Relaxed structures from a DFT study of these cases:
- an O vacancy with added F near the interface of amorphous Al2O3 on amorphous In3GaZn2O8
- an O vacancy near the interface of amorphous Al2O3 on amorphous In3GaZn2O8

They can include metastable forms and reference structures, such as a clean host or a free molecule. Learned potentials proposed many of the starting structures, and made any amorphous part.

A periodic cell (Al52Ga10In30O157Zn20, charge +2), relaxed in HSE06:
269
Lattice="11 0 0 0 11 0 0 0 26.1985" pbc="T T T"
O 0.309 10.024 0.194
O 7.517 9.438 0.255
In 8.228 3.497 0.414
O 5.513 7.138 0.585
In 2.57 3.757 0.659
Zn 6.905 0.206 0.801
Zn 3.572 0.346 0.777
O 9.218 5.155 1.013
Ga 5.732 5.272 1.045
In 3.456 7.448 1.089
O 1.306 7.685 1.134
In 9.366 9.063 1.086
O 5.988 3.19 1.157
O 3.863 5.209 1.426
In 0.087 5.986 1.41
Zn 0.06 2.414 1.602
O 9.191 2.239 1.715
O 3.268 9.667 1.736
O 3.312 2.041 1.921
Zn 1.331 9.679 1.932
O 1.038 3.983 2.263
O 9.467 7.465 2.414
O 5.867 0.121 2.452
O 0.879 0.784 2.554
O 8.87 10.48 2.584
Zn 8.466 5.71 2.721
In 5.357 2.123 2.8
O 6.521 5.662 2.763
O 3.943 7.276 3.136
Zn 4.166 5.194 3.417
Ga 10.347 0.083 3.485
Ga 2.361 1.512 3.458
Zn 8.905 2.712 3.543
In 4.303 9.454 3.546
O 0.597 6.501 3.617
O 0.265 9.431 3.623
O 7.179 1.968 3.946
O 9.464 4.499 4.024
Ga 10.23 7.729 4.112
O 4.743 3.517 4.225
O 6.163 8.942 4.215
In 7.296 10.699 4.156
O 3.576 0.362 4.287
In 0.676 4.444 4.315
Zn 2.347 7.107 4.277
O 10.053 1.465 4.609
In 6.466 6.917 4.582
O 2.694 5.277 4.833
O 1.802 2.573 4.857
O 8.572 7.144 5.019
O 2.994 8.703 5.215
Zn 1.227 9.48 5.35
In 6.39 2.893 5.626
O 8.851 10.168 5.612
O 6.899 4.996 5.694
O 10.879 8.107 5.894
Zn 4.409 0.51 6.029
O 6.436 0.516 6.023
In 3.22 3.813 6.101
In 9 5.021 6.051
O 0.129 4.851 6.304
O 5.247 6.962 6.292
In 9.178 1.042 6.484
Zn 1.228 1.567 6.483
O 4.616 2.382 6.637
O 8.186 2.966 6.781
In 8.919 8.422 6.84
O 1.258 10.648 6.835
Zn 0.433 6.581 7.045
In 3.934 8.265 7.091
Zn 5.91 5.472 7.319
O 10.67 1.958 7.481
O 9.393 6.455 7.647
O 4.399 10.306 7.606
O 2.205 2.839 7.694
O 1.84 7.772 7.854
O 7.241 8.806 8.022
In 6.512 10.817 8.036
O 4.254 4.718 8.125
Ga 0.964 9.468 8.176
O 8.428 0.595 8.455
In 4.084 2.594 8.699
O 10.233 9.17 8.797
In 7.867 2.814 8.866
O 6.028 1.754 8.998
In 0.456 3.03 8.989
O 6.907 4.861 8.96
O 4.409 8.033 9.205
Zn 8.708 5.655 9.257
O 9.583 3.922 9.714
Zn 2.374 7.571 9.797
O 1.869 9.713 9.777
In 3.978 10.148 9.763
In 6.604 8.15 9.864
O 3.338 1.14 10.001
In 4.919 5.264 10.05
In 9.352 0.182 10.245
Ga 10.207 8.097 10.335
O 6.069 10.151 10.271
O 10.957 1.417 10.36
O 1.841 3.695 10.38
O 8.567 7.221 10.474
Zn 1.577 0.485 10.611
O 0.619 6.984 10.623
O 4.671 3.342 10.77
O 8.094 1.832 10.912
Zn 6.093 1.913 11.016
O 3.279 6.336 11.075
O 6.051 6.579 11.2
Ga 3.056 2.759 11.552
O 9.916 9.557 11.552
In 1.51 5.31 11.66
In 9.422 3.178 11.804
O 3.673 9.509 11.906
Zn 7.887 6.414 12.22
O 2.228 1.262 12.334
In 4.508 7.535 12.326
Zn 5.561 10.379 12.343
O 10.885 4.438 12.605
O 7.956 4.515 12.63
O 5.445 1.215 12.669
O 6.196 8.661 12.804
O 2.807 4.074 12.867
O 10.165 1.53 13.132
Ga 9.916 8.945 13.31
In 2.415 9.482 13.536
Ga 0.965 1.439 13.582
O 8.624 7.663 13.58
O 0.587 8.271 13.783
O 3.412 7.723 14.043
Ga 5.956 1.758 14.35
O 5.688 3.665 14.269
Al 7.464 4.107 14.283
Al 0.065 4.262 14.332
Zn 3.897 4.299 14.354
O 7.726 2.312 14.619
In 7.116 8.771 14.632
O 1.303 10.88 14.564
O 0.86 2.774 14.813
O 9.405 10.015 14.821
O 6.224 10.669 14.835
O 1.171 5.492 14.891
In 9.363 1.17 15.01
O 9.45 4.454 15.018
Al 0.718 7.161 15.16
O 7.226 5.619 15.346
O 3.413 9.774 15.682
O 4.024 5.838 15.786
O 4.854 1.52 15.909
O 10.09 7.256 15.947
Al 3.721 7.728 15.855
O 5.636 7.768 15.932
Al 8.917 5.863 15.951
Al 4.94 10.745 16.011
O 2.898 3.588 16.287
O 1.999 7.3 16.318
Al 9.722 9.003 16.337
Al 1.826 10.533 16.293
Al 2.305 5.34 16.433
Al 5.73 5.881 16.375
Al 1.192 2.641 16.592
O 10.265 1.917 16.715
O 8.007 8.797 16.676
O 2.025 1.136 16.913
O 0.289 9.699 16.911
Al 4.389 2.877 16.998
O 0.413 4.182 17.142
O 5.611 4.197 17.216
Al 9.694 3.468 17.422
O 8.774 5.028 17.507
Al 6.488 8.372 17.513
O 5.38 9.9 17.486
O 7.845 2.745 17.788
O 6.607 6.45 17.908
O 3.907 7.75 17.885
Al 7.156 4.403 18.08
O 2.413 5.356 18.238
O 2.542 10.201 18.191
O 4.11 2.036 18.518
Al 4.035 9.368 18.482
Al 0.789 9.583 18.681
Al 2.45 1.099 18.771
O 1.336 2.56 18.805
Al 7.785 1.453 18.88
Al 2.672 6.946 18.875
Al 1.077 4.384 18.979
O 1.272 7.956 19.149
O 6.387 0.564 19.243
O 9.957 3.357 19.225
O 6.746 8.552 19.272
O 10.102 9.06 19.255
O 10.946 5.675 19.419
O 0.752 0.195 19.542
O 9.272 0.822 19.456
Al 10.83 1.83 19.588
Al 7.138 6.803 19.656
O 7.4 4.691 19.828
Al 9.34 4.982 19.941
Al 10.602 7.375 19.881
Al 4.954 1.517 20.038
O 8.851 6.765 19.971
O 4.457 9.334 20.213
Al 9.414 10.259 20.31
O 3.26 0.826 20.439
Al 6.297 9.949 20.385
O 3.388 6.74 20.485
O 1.812 4.286 20.826
O 5.882 6.371 20.85
O 5.899 2.785 20.965
O 7.905 10.197 21.115
O 0.408 1.877 21.291
Al 6.074 4.615 21.318
Al 4.768 7.719 21.311
O 5.471 0.344 21.433
Al 0.905 0.165 21.498
O 1.994 9.776 21.538
O 9.757 4.623 21.62
Al 2.887 5.476 21.594
O 0.062 7.397 21.596
Al 3.709 10.421 21.555
O 10.366 10.368 21.751
O 6.112 8.761 21.974
Al 1.338 3.104 22.059
O 4.304 4.546 22.172
Al 6.451 1.636 22.36
Al 1.612 8.122 22.376
Al 0.031 5.738 22.503
O 3.556 8.257 22.566
O 8.114 2.268 22.698
O 1.82 6.28 22.744
Al 7.476 9.554 22.709
O 7.116 4.835 22.82
O 2.707 2.419 23.009
Al 8.758 4.097 22.982
O 0.582 4.043 23.299
O 3.892 10.889 23.335
O 0.975 0.384 23.434
Al 4.088 3.405 23.523
O 8.909 8.881 23.493
Al 10.383 9.967 23.452
O 6.93 0.063 23.57
O 5.521 2.381 23.697
O 9.742 5.861 23.753
Al 2.586 0.876 23.901
O 0.667 8.757 23.851
O 4.938 6.416 24.023
Al 6.48 5.742 24.227
Al 4.076 7.881 24.2
Al 8.545 1.544 24.281
Al 9.181 7.35 24.425
Al 5.334 10.783 24.372
O 9.783 0.305 24.563
O 9.302 3.342 24.59
O 7.481 7.093 24.829
O 5.322 9.071 24.808
Al 0.043 3.814 24.945
O 3.965 3.382 25.305
O 2.756 8.014 25.335
Al 0.477 0.571 25.369
O 2.29 0.619 25.572
O 7.425 1.781 25.649
Al 5.652 2.583 25.596
O 6.54 4.591 25.57
Al 0.956 8.367 25.616
O 5.149 0.753 25.845
O 0.385 2.294 25.836
O 10.198 7.737 25.801
Al 6.489 8.192 25.816
O 0.99 4.904 25.957

A periodic cell (Al52Ga10In30O157Zn20, charge +1, net moment 1 μB), relaxed in HSE06:
269
Lattice="11 0 0 0 11 0 0 0 26.1985" pbc="T T T"
O 0.308 10.044 0.218
O 7.535 9.449 0.28
In 8.248 3.515 0.385
O 5.432 7.127 0.373
In 2.557 3.74 0.651
Zn 6.903 0.216 0.795
Zn 3.587 0.341 0.759
O 9.184 5.188 0.993
Ga 5.71 5.295 0.987
O 6.034 3.254 1.12
In 3.434 7.453 1.101
O 1.3 7.702 1.125
In 9.392 9.085 1.089
O 3.849 5.211 1.405
In 0.068 6.006 1.403
Zn 0.057 2.395 1.62
O 9.187 2.254 1.704
O 3.268 9.666 1.738
O 3.308 2.033 1.916
Zn 1.332 9.709 1.952
O 1.032 3.97 2.262
O 5.856 0.139 2.433
O 9.472 7.471 2.398
O 0.874 0.786 2.578
O 8.866 10.488 2.594
In 5.384 2.144 2.745
O 6.498 5.742 2.684
Zn 8.441 5.723 2.716
O 3.925 7.263 3.134
Zn 4.141 5.163 3.409
Ga 10.337 0.078 3.512
Ga 2.362 1.532 3.482
Zn 8.887 2.698 3.541
O 0.579 6.49 3.602
O 0.255 9.427 3.636
In 4.255 9.441 3.579
O 7.17 1.953 3.95
O 9.431 4.495 4.005
Ga 10.209 7.717 4.112
O 4.754 3.497 4.16
O 6.133 8.935 4.187
In 7.261 10.699 4.158
O 3.507 0.322 4.306
In 0.652 4.427 4.301
Zn 2.324 7.082 4.287
O 10.039 1.466 4.628
In 6.428 6.909 4.577
O 2.681 5.25 4.826
O 1.772 2.57 4.889
O 8.537 7.135 4.994
O 2.944 8.672 5.232
Zn 1.19 9.472 5.385
In 6.309 2.873 5.615
O 8.804 10.164 5.616
O 6.853 4.986 5.664
O 10.835 8.085 5.893
Zn 4.329 0.504 6.05
O 6.346 0.496 6.007
In 8.954 4.976 6.044
In 3.097 3.879 6.235
O 0.102 4.843 6.275
O 5.181 6.932 6.267
In 9.143 1.037 6.496
Zn 1.158 1.577 6.529
O 4.511 2.393 6.614
O 8.109 2.94 6.764
In 8.875 8.395 6.837
O 1.175 10.638 6.873
Zn 0.366 6.558 7.063
In 3.878 8.221 7.116
Zn 5.856 5.452 7.307
O 10.597 1.986 7.524
O 9.333 6.399 7.638
O 4.329 10.265 7.611
O 2.115 2.816 7.766
O 1.776 7.734 7.877
O 7.178 8.748 7.992
In 6.445 10.754 8.013
O 4.155 4.707 8.084
Ga 0.913 9.438 8.21
O 8.355 0.55 8.43
In 4.003 2.52 8.704
O 10.167 9.105 8.779
In 7.783 2.766 8.864
O 6.805 4.813 8.927
O 5.954 1.694 8.962
In 0.351 2.985 9.121
Zn 8.628 5.569 9.248
O 4.366 7.97 9.201
O 9.432 3.828 9.742
Zn 2.242 7.504 9.845
In 6.535 8.081 9.85
O 1.807 9.633 9.822
In 3.932 10.076 9.801
O 3.26 1.048 9.986
In 4.758 5.232 10.044
In 9.255 0.085 10.217
Ga 10.112 8.023 10.325
O 6.039 10.094 10.253
O 10.861 1.308 10.399
O 1.755 3.736 10.431
O 8.469 7.154 10.429
Zn 1.513 0.422 10.664
O 4.57 3.276 10.711
O 0.497 6.902 10.662
O 7.977 1.692 10.93
Zn 5.963 1.795 10.971
O 3.175 6.326 11.107
O 5.967 6.489 11.174
O 9.817 9.482 11.514
Ga 2.946 2.769 11.572
In 9.238 2.96 11.944
In 1.39 5.313 11.878
O 3.7 9.466 11.932
Zn 7.82 6.369 12.199
O 2.105 1.276 12.342
In 4.478 7.461 12.352
Zn 5.593 10.285 12.417
O 10.801 4.064 12.542
O 5.374 1.142 12.651
O 7.902 4.492 12.701
O 2.864 4.09 12.85
O 6.234 8.532 12.782
Ga 9.921 8.885 13.278
O 10.066 1.46 13.413
O 8.672 7.532 13.538
In 2.456 9.499 13.57
Ga 0.884 1.429 13.674
O 0.638 8.376 13.752
O 0.976 5.658 14.107
O 3.419 7.688 14.079
Ga 5.923 1.718 14.301
O 5.542 3.624 14.287
Al 7.255 4.073 14.271
Al 0.063 4.189 14.264
O 7.668 2.337 14.541
Zn 3.746 4.247 14.465
In 7.199 8.697 14.61
O 1.388 10.907 14.613
O 6.184 10.554 14.716
O 1.065 2.855 14.811
O 9.367 9.866 14.773
Al 0.761 7.101 14.991
In 9.197 1.104 15.325
O 9.665 4.364 15.331
O 7.282 5.535 15.37
O 3.431 9.701 15.708
O 4.939 1.44 15.911
O 4.078 5.794 15.897
Al 8.975 5.889 15.947
O 10.18 7.228 15.87
Al 3.729 7.636 15.881
O 5.68 7.704 15.936
Al 4.977 10.659 15.965
O 1.98 7.015 16.238
Al 9.793 8.957 16.291
Al 1.884 10.549 16.317
O 3.047 3.583 16.355
Al 5.787 5.843 16.42
Al 1.332 2.675 16.609
Al 2.427 5.287 16.747
O 8.084 8.635 16.659
O 10.542 2.069 16.817
O 2.158 1.152 16.91
O 0.367 9.657 16.905
Al 4.535 2.819 16.999
O 0.747 4.395 17.07
Al 9.878 3.671 17.247
O 5.735 4.143 17.233
O 5.458 9.852 17.438
Al 6.549 8.33 17.494
O 8.879 5.172 17.576
O 8.036 2.814 17.677
O 6.632 6.42 17.948
O 3.884 7.747 17.895
Al 7.291 4.4 18.08
O 2.605 10.211 18.179
Al 7.899 1.319 18.491
O 4.216 2.007 18.513
O 2.603 5.359 18.505
Al 4.102 9.378 18.455
Al 0.876 9.585 18.677
Al 2.552 1.12 18.767
O 1.481 2.617 18.77
O 10.191 3.506 19.102
Al 1.14 4.412 19.076
Al 2.814 6.98 19.091
O 6.492 0.607 19.168
O 1.393 7.994 19.244
O 6.815 8.556 19.245
O 9.338 0.863 19.341
O 10.19 9.086 19.26
Al 10.895 1.877 19.411
O 0.047 5.763 19.443
O 0.818 0.237 19.473
Al 7.204 6.84 19.663
O 7.521 4.643 19.832
Al 9.434 5.027 19.898
Al 10.665 7.43 19.914
Al 5.053 1.497 20.019
O 8.912 6.796 19.998
O 4.53 9.468 20.143
Al 9.454 10.326 20.243
Al 6.327 9.944 20.343
O 3.321 0.855 20.458
O 3.53 6.762 20.697
O 1.82 4.325 20.909
O 6.016 6.33 20.883
O 5.904 2.821 20.974
O 7.954 10.199 21.055
O 0.414 1.923 21.189
Al 6.224 4.585 21.266
Al 0.924 0.223 21.394
O 5.597 0.372 21.413
O 1.977 9.819 21.498
Al 3.729 10.364 21.521
O 9.832 4.64 21.598
O 0.106 7.435 21.634
Al 2.923 5.461 21.702
O 10.383 10.439 21.703
Al 4.949 7.495 21.757
O 6.185 8.783 21.987
Al 1.31 3.097 22.064
Al 6.519 1.681 22.298
O 4.335 4.545 22.283
Al 1.65 8.177 22.379
Al 0.079 5.767 22.504
O 3.568 8.461 22.59
O 8.162 2.312 22.691
Al 7.56 9.605 22.663
O 7.183 4.838 22.808
O 1.862 6.334 22.811
O 2.68 2.394 23.002
Al 8.836 4.128 22.979
O 0.598 4.054 23.321
O 3.943 10.944 23.295
O 0.95 0.415 23.404
Al 10.449 10.039 23.405
Al 4.094 3.312 23.502
O 8.975 8.926 23.467
O 7.05 0.107 23.578
O 5.094 6.745 23.554
O 5.536 2.295 23.689
O 9.757 5.89 23.729
Al 2.578 0.835 23.858
O 0.713 8.82 23.86
Al 6.484 5.816 24.119
Al 4.097 8.074 24.216
Al 8.516 1.506 24.252
Al 5.394 10.921 24.323
Al 9.206 7.391 24.391
O 9.803 0.329 24.574
O 9.33 3.368 24.61
O 7.491 7.138 24.79
O 5.357 9.202 24.824
Al 0.064 3.815 24.961
O 3.959 3.361 25.285
O 2.78 8.024 25.34
Al 0.488 0.581 25.372
O 2.304 0.556 25.534
O 6.414 4.654 25.458
O 7.432 1.818 25.636
Al 5.666 2.624 25.576
Al 0.962 8.395 25.613
O 10.209 7.757 25.785
Al 6.51 8.249 25.781
O 5.173 0.799 25.858
O 0.452 2.305 25.858
O 0.988 4.923 25.972

A periodic cell (Al52Ga10In30O157Zn20), relaxed in HSE06:
269
Lattice="11 0 0 0 11 0 0 0 26.1985" pbc="T T T"
O 0.325 10.073 0.221
O 7.545 9.47 0.273
In 8.259 3.543 0.362
O 5.444 7.147 0.378
In 2.559 3.739 0.638
Zn 3.599 0.342 0.745
Zn 6.915 0.237 0.784
O 9.189 5.206 1.008
Ga 5.714 5.308 0.988
O 6.032 3.267 1.108
In 3.44 7.461 1.104
O 1.308 7.724 1.128
In 9.404 9.113 1.076
O 3.851 5.218 1.398
In 0.069 6.033 1.389
Zn 0.053 2.404 1.613
O 9.181 2.273 1.692
O 3.274 9.675 1.742
O 3.307 2.033 1.909
Zn 1.337 9.73 1.955
O 1.04 3.968 2.262
O 5.861 0.146 2.417
O 9.475 7.494 2.383
O 0.87 0.8 2.58
O 8.863 10.502 2.587
In 5.389 2.148 2.724
Zn 8.439 5.744 2.726
O 6.496 5.751 2.684
O 3.913 7.258 3.141
Zn 4.12 5.15 3.408
Ga 10.332 0.09 3.507
Ga 2.361 1.546 3.482
Zn 8.869 2.698 3.531
O 0.567 6.49 3.594
O 0.252 9.441 3.636
In 4.233 9.438 3.593
O 7.157 1.953 3.954
O 9.415 4.493 4.009
O 4.745 3.485 4.138
Ga 10.197 7.724 4.101
In 7.243 10.704 4.15
O 6.115 8.939 4.186
O 3.488 0.32 4.31
In 0.634 4.425 4.291
Zn 2.311 7.072 4.294
O 10.012 1.467 4.624
In 6.406 6.909 4.58
O 2.669 5.24 4.83
O 1.754 2.566 4.896
O 8.518 7.143 4.962
O 2.925 8.666 5.237
Zn 1.171 9.472 5.39
In 6.266 2.876 5.611
O 8.774 10.167 5.615
O 6.825 4.992 5.663
O 10.818 8.085 5.879
O 6.311 0.497 6.005
In 8.933 4.944 6.049
Zn 4.295 0.512 6.06
In 3.022 3.893 6.285
O 0.097 4.837 6.266
O 5.149 6.939 6.268
In 9.097 1.039 6.494
Zn 1.139 1.554 6.53
O 4.464 2.405 6.617
O 8.065 2.933 6.754
In 8.85 8.392 6.823
O 1.198 10.616 6.892
Zn 0.333 6.556 7.057
In 3.847 8.225 7.132
Zn 5.808 5.45 7.304
O 10.573 1.959 7.491
O 9.297 6.403 7.597
O 4.296 10.276 7.63
O 2.071 2.785 7.796
O 1.753 7.711 7.885
O 7.143 8.748 7.969
In 6.415 10.752 8.012
O 4.092 4.709 8.082
Ga 0.898 9.422 8.226
O 8.316 0.556 8.448
In 3.953 2.493 8.719
O 10.15 9.06 8.746
In 7.756 2.775 8.881
O 6.742 4.811 8.917
O 5.921 1.697 8.961
In 0.264 2.933 9.146
Zn 8.586 5.564 9.209
O 4.337 7.971 9.209
O 9.404 3.851 9.584
In 6.495 8.076 9.828
O 1.794 9.582 9.845
In 3.915 10.063 9.835
Zn 2.188 7.458 9.864
In 4.704 5.199 10.046
O 3.223 1.034 10.051
In 9.189 0.079 10.249
O 10.845 1.209 10.341
Ga 10.074 7.994 10.298
O 6.03 10.097 10.25
O 8.418 7.153 10.378
O 1.681 3.676 10.454
Zn 1.467 0.348 10.716
O 4.508 3.248 10.719
O 0.432 6.84 10.658
Zn 5.913 1.744 10.951
O 7.945 1.694 10.986
O 3.115 6.28 11.12
O 5.918 6.472 11.133
O 9.793 9.446 11.495
Ga 2.876 2.689 11.581
In 1.287 5.22 11.883
O 3.714 9.449 11.952
Zn 7.774 6.383 12.145
In 4.455 7.427 12.336
O 1.988 1.229 12.392
In 9.018 2.784 12.373
Zn 5.6 10.24 12.514
O 5.294 1.119 12.634
O 10.702 3.899 12.632
O 7.801 4.54 12.699
O 6.251 8.456 12.762
O 2.789 4.015 12.861
Ga 9.936 8.81 13.248
O 8.699 7.448 13.49
O 9.97 1.287 13.611
In 2.463 9.476 13.583
O 0.665 8.32 13.701
Ga 0.796 1.357 13.779
O 0.943 5.602 14.079
O 3.427 7.656 14.076
Ga 5.857 1.808 14.216
O 7.639 2.394 14.3
O 5.467 3.682 14.325
Al 0.051 4.128 14.335
Al 7.165 4.15 14.266
Zn 3.647 4.271 14.475
In 7.246 8.605 14.595
O 6.213 10.469 14.644
O 9.351 9.727 14.743
O 1.403 10.847 14.652
O 1.007 2.782 14.914
Al 0.79 7.061 14.961
O 9.667 4.313 15.417
O 7.297 5.549 15.397
In 8.899 0.908 15.499
O 3.484 9.686 15.688
O 10.223 7.184 15.848
O 5.007 1.429 15.856
O 4.09 5.795 15.92
Al 3.753 7.633 15.882
O 5.701 7.687 15.936
Al 5.041 10.635 15.92
Al 9.001 5.876 15.986
O 2 7.013 16.215
Al 9.83 8.906 16.28
Al 1.939 10.538 16.339
O 3.077 3.59 16.356
Al 5.794 5.841 16.451
Al 1.379 2.687 16.713
O 8.128 8.527 16.659
Al 2.444 5.298 16.784
O 2.239 1.152 16.901
O 0.4 9.627 16.893
Al 4.583 2.821 16.951
O 0.789 4.444 17.067
O 10.685 2.074 17.18
O 5.783 4.137 17.226
Al 9.894 3.68 17.309
O 5.507 9.844 17.409
Al 6.583 8.311 17.492
O 8.911 5.221 17.63
O 8.112 2.873 17.719
O 3.911 7.751 17.895
O 6.629 6.417 17.975
Al 7.324 4.416 18.113
O 2.65 10.197 18.149
Al 7.981 1.215 18.233
Al 4.151 9.385 18.439
O 4.305 2.003 18.458
O 2.631 5.387 18.534
Al 2.628 1.152 18.747
Al 0.907 9.595 18.655
O 1.614 2.678 18.76
O 6.575 0.609 19.111
Al 1.152 4.441 19.111
Al 2.843 7.006 19.111
Al 10.914 1.881 19.156
O 10.284 3.592 19.156
O 6.846 8.563 19.239
O 9.356 0.861 19.275
O 1.44 8.037 19.28
O 10.225 9.114 19.258
O 0.878 0.262 19.401
O 0.09 5.833 19.462
Al 7.235 6.848 19.683
O 7.547 4.706 19.858
Al 9.48 5.08 19.911
Al 10.693 7.481 19.941
Al 5.158 1.518 19.953
O 8.941 6.844 20.034
O 4.574 9.492 20.13
Al 9.471 10.374 20.212
Al 6.379 9.984 20.3
O 3.406 0.889 20.407
O 3.556 6.789 20.715
O 1.83 4.373 20.93
O 6.037 6.365 20.908
O 5.935 2.858 20.955
O 7.99 10.201 21.047
O 0.457 1.948 21.098
Al 0.937 0.268 21.294
Al 6.247 4.618 21.272
O 5.659 0.405 21.378
O 2.023 9.9 21.512
Al 3.779 10.432 21.481
O 9.855 4.689 21.616
Al 2.944 5.49 21.722
O 0.141 7.481 21.657
O 10.42 10.472 21.669
Al 4.967 7.534 21.763
Al 1.307 3.102 22.031
O 6.197 8.817 22.003
Al 6.544 1.723 22.271
O 4.355 4.565 22.291
Al 1.684 8.221 22.386
Al 0.112 5.796 22.514
O 3.575 8.478 22.602
O 8.183 2.335 22.695
Al 7.588 9.624 22.65
O 7.208 4.858 22.818
O 1.885 6.363 22.834
O 2.691 2.396 22.974
Al 8.861 4.144 22.98
O 0.62 4.056 23.317
O 3.98 10.978 23.264
O 0.931 0.455 23.43
Al 10.487 10.089 23.378
Al 4.099 3.313 23.484
O 9.011 8.958 23.454
O 7.079 0.125 23.579
O 5.113 6.769 23.567
O 5.556 2.314 23.674
O 9.799 5.923 23.75
Al 2.583 0.833 23.824
O 0.745 8.867 23.864
Al 6.505 5.841 24.12
Al 8.505 1.493 24.242
Al 4.107 8.09 24.221
Al 5.415 10.939 24.308
Al 9.232 7.427 24.38
O 9.803 0.343 24.582
O 9.348 3.398 24.616
O 7.514 7.169 24.784
O 5.361 9.226 24.83
Al 0.083 3.832 24.953
O 3.969 3.372 25.271
O 2.794 8.043 25.35
Al 0.508 0.604 25.352
O 2.332 0.559 25.511
O 6.435 4.683 25.463
O 7.438 1.839 25.63
Al 5.672 2.637 25.564
Al 0.978 8.429 25.612
O 5.187 0.814 25.847
O 10.227 7.787 25.783
Al 6.52 8.268 25.776
O 0.485 2.325 25.861
O 0.998 4.941 25.974
